Relaxed point defects in Sr2ZnSi (Amm2)

Each is one defect in a periodic cell, named by the atoms that it adds and removes. Nearby atoms may have rearranged, and its site needn't be the most stable one. Unless it was free, the lattice is the bulk crystal's, which may come from another functional.

One Sr vacancy (Si12Sr23Zn12, net moment 1.7 μB), relaxed in r2SCAN:
47
Lattice="0 0 11.7412 -8.6665 -7.0105 5.8706 17.3329 0 -23.4824" pbc="T T T"
Zn 17.327 0 -18.286
Si 10.833 -4.59 -16.97
Si 15.228 0 -16.882
Sr 13.033 -2.27 -15.979
Sr 10.833 -4.607 -13.49
Sr 10.833 0 -13.412
Sr 15.193 0 -13.4
Zn 8.663 -2.352 -12.355
Zn 13.004 -2.352 -12.355
Si 10.833 -2.34 -11.029
Sr 8.752 -4.716 -10.088
Sr 8.655 0 -10.135
Sr 13.011 0 -10.135
Sr 6.474 -2.298 -7.584
Sr 10.833 -2.245 -7.546
Zn 4.337 -4.658 -6.485
Zn 8.644 0 -6.499
Zn 13.022 0 -6.499
Zn 8.68 -4.526 -6.44
Si 2.167 -4.671 -5.158
Si 6.506 -4.679 -5.192
Si 6.438 0 -5.141
Si 10.833 0 -5.109
Sr 4.247 -2.295 -4.217
Sr 8.633 -2.27 -4.238
Sr 2.167 -4.766 -1.675
Sr 6.526 -4.713 -1.713
Sr 6.473 0 -1.658
Zn 0.014 -2.485 -0.57
Zn 4.319 -2.485 -0.57
Si 2.167 -2.421 0.641
Si 6.494 -2.331 0.678
Sr 0.103 0 1.485
Sr 4.231 0 1.485
Sr -0.033 -4.74 1.633
Sr 4.366 -4.74 1.633
Sr 2.167 -2.404 4.122
Sr -2.14 -2.298 4.157
Zn 4.339 0 5.197
Zn -0.004 -4.658 5.257
Zn -4.347 -4.526 5.301
Si 2.167 0 6.327
Si -2.173 -4.679 6.549
Sr 0.086 -2.295 7.524
Sr -2.193 -4.713 10.028
Si -2.161 -2.331 12.419
Sr -4.419 -4.716 13.395

One Zn vacancy (Si12Sr24Zn11, net moment 2.6 μB), relaxed in r2SCAN:
47
Lattice="0 0 11.7412 -8.6665 -7.0105 5.8706 17.3329 0 -23.4824" pbc="T T T"
Sr 17.264 0 -21.776
Si 17.154 0 -18.379
Si 15.132 0 -17.009
Si 10.812 -4.68 -16.82
Sr 12.958 -2.35 -16.002
Sr 10.772 -4.757 -13.415
Sr 10.821 0 -13.429
Sr 15.162 0 -13.424
Zn 8.648 -2.312 -12.361
Zn 12.992 -2.337 -12.376
Si 10.824 -2.432 -11.048
Sr 8.58 -4.713 -10.195
Sr 8.656 0 -10.105
Sr 12.993 0 -10.126
Sr 6.539 -2.418 -7.573
Sr 10.825 -2.413 -7.579
Zn 8.691 0 -6.558
Zn 4.325 -4.674 -6.505
Zn 8.671 -4.711 -6.469
Zn 12.951 0 -6.547
Si 2.158 -4.578 -5.178
Si 6.518 0 -5.157
Si 10.839 0 -5.175
Si 6.498 -4.678 -5.148
Sr 4.439 -2.365 -4.271
Sr 8.689 -2.32 -4.261
Sr 2.159 -4.597 -1.708
Sr 6.482 -4.644 -1.696
Sr 6.482 0 -1.691
Sr 2.154 0 -1.504
Zn 0.004 -2.3 -0.599
Zn 4.313 -2.305 -0.607
Si 6.494 -2.342 0.719
Si 2.146 -2.331 0.791
Sr 0.022 -4.691 1.609
Sr 4.292 -4.661 1.61
Sr 4.337 0 1.656
Sr -2.185 -2.367 4.174
Sr 2.105 -2.254 4.197
Zn 4.552 0 5.096
Zn -4.354 -4.706 5.264
Zn -0.018 -4.699 5.251
Si -2.172 -4.669 6.589
Sr -0.087 -2.298 7.417
Sr -2.127 -4.593 10.039
Si -2.169 -2.333 12.464
Sr -4.227 -4.645 13.341

One Si vacancy (Si11Sr24Zn12, net moment 2.7 μB), relaxed in r2SCAN:
47
Lattice="0 0 11.7412 -8.6665 -7.0105 5.8706 17.3329 0 -23.4824" pbc="T T T"
Sr 17.318 0 -21.833
Zn 17.16 0 -18.37
Si 10.833 -4.672 -16.853
Si 15.139 0 -16.88
Sr 12.979 -2.334 -15.988
Sr 10.833 -4.716 -13.453
Sr 10.833 0 -13.419
Sr 15.171 0 -13.423
Zn 8.663 -2.348 -12.354
Zn 13.003 -2.348 -12.354
Si 10.833 -2.416 -11.032
Sr 8.589 -4.681 -10.146
Sr 8.659 0 -10.116
Sr 13.007 0 -10.116
Sr 6.539 -2.384 -7.565
Sr 10.833 -2.383 -7.572
Zn 4.337 -4.662 -6.483
Zn 8.675 -4.695 -6.477
Zn 8.688 0 -6.519
Zn 12.978 0 -6.519
Si 2.167 -4.595 -5.162
Si 10.833 0 -5.159
Si 6.505 -4.673 -5.143
Si 6.527 0 -5.139
Sr 4.411 -2.33 -4.276
Sr 8.687 -2.334 -4.246
Sr 2.167 -4.628 -1.702
Sr 6.461 -4.627 -1.694
Sr 6.495 0 -1.682
Sr 2.167 0 -1.551
Zn 0.009 -2.316 -0.607
Zn 4.324 -2.316 -0.607
Si 6.494 -2.337 0.727
Si 2.167 -2.338 0.759
Sr 0.021 -4.677 1.624
Sr 4.313 -4.677 1.624
Sr 4.349 0 1.649
Sr -2.205 -2.384 4.176
Sr 2.167 -2.295 4.159
Zn 4.506 0 5.112
Zn -4.342 -4.695 5.264
Zn -0.004 -4.662 5.258
Si -2.172 -4.673 6.598
Sr -0.078 -2.33 7.466
Sr -2.128 -4.627 10.047
Si -2.161 -2.337 12.469
Sr -4.255 -4.681 13.336
